Relaxed structures: GeS on PbI2

In the stack, the two sheets are strained by up to about 3% to share a cell.

The stack (Ge28I24Pb12S28), relaxed in r2SCAN+rVV10:
92
Lattice="13.8658 0 0 -4.6041 16.0135 0 0 0 23.8389" pbc="T T F"
I 2.311 1.339 7.034
I 6.936 1.331 7.033
I 11.55 1.332 7.032
I 0.006 5.335 7.035
I 4.626 5.34 7.037
I 9.25 5.337 7.031
I -2.297 9.343 7.031
I 2.322 9.34 7.037
I 6.942 9.341 7.034
I 0.019 13.344 7.033
I 4.632 13.344 7.035
I 9.258 13.347 7.032
Pb -0.003 0.005 8.886
Pb 9.243 0.006 8.893
Pb 2.313 4.003 8.889
Pb 6.943 3.995 8.887
Pb 11.557 4.005 8.893
Pb 0.005 8.008 8.893
Pb 4.627 8.009 8.886
Pb 9.258 7.995 8.878
Pb -2.294 12.005 8.88
Pb 2.322 12.014 8.893
Pb 6.943 12.017 8.882
Pb 0.022 16.011 8.889
I 4.629 2.666 10.742
I 6.959 6.663 10.723
I 9.258 10.683 10.712
I -2.307 14.693 10.731
I 0.006 2.673 10.752
I 9.246 2.665 10.758
I 2.326 6.683 10.754
I 11.558 6.657 10.753
I -0.001 10.66 10.75
I 4.646 10.685 10.754
I 2.317 14.674 10.755
I 6.957 14.682 10.752
Ge 0.521 0.419 14.207
Ge 6.146 1.56 14.21
Ge 11.756 2.705 14.21
Ge 3.487 3.853 14.222
Ge 9.115 4.997 14.205
Ge 0.864 6.134 14.218
Ge -1.781 8.434 14.22
Ge 3.838 9.566 14.214
Ge 1.2 11.862 14.235
Ge 6.815 12.998 14.212
Ge 4.177 15.284 14.227
Ge 6.456 7.274 14.267
Ge 9.438 10.697 14.283
Ge -1.436 14.126 14.254
S 2.901 0.49 14.5
S 8.521 1.637 14.521
S 0.265 2.782 14.541
S 5.874 3.929 14.498
S 11.493 5.071 14.511
S 3.244 6.219 14.525
S 8.848 7.362 14.503
S 0.6 8.504 14.503
S 6.221 9.649 14.506
S -2.036 10.8 14.511
S 3.581 11.937 14.509
S 9.197 13.078 14.5
S 0.947 14.23 14.522
S 6.552 15.364 14.535
S 5.709 1.069 16.534
S 11.32 2.207 16.532
S 3.066 3.353 16.549
S 8.681 4.495 16.527
S 0.431 5.64 16.546
S -2.207 7.93 16.544
S 3.408 9.074 16.543
S 6.384 12.503 16.537
S 3.742 14.791 16.547
S -4.507 15.936 16.532
S 6.044 6.784 16.588
S 9.022 10.217 16.606
S 0.765 11.361 16.554
S -1.868 13.65 16.575
Ge 3.332 0.99 16.828
Ge 8.948 2.137 16.84
Ge 6.305 4.415 16.831
Ge 11.925 5.567 16.837
Ge 3.66 6.709 16.848
Ge 9.279 7.844 16.834
Ge 1.032 8.996 16.831
Ge 6.637 10.141 16.836
Ge -1.615 11.278 16.838
Ge 4.006 12.424 16.833
Ge 9.618 13.575 16.83
Ge 1.366 14.72 16.84
Ge 6.981 15.859 16.847
Ge 0.687 3.274 16.855
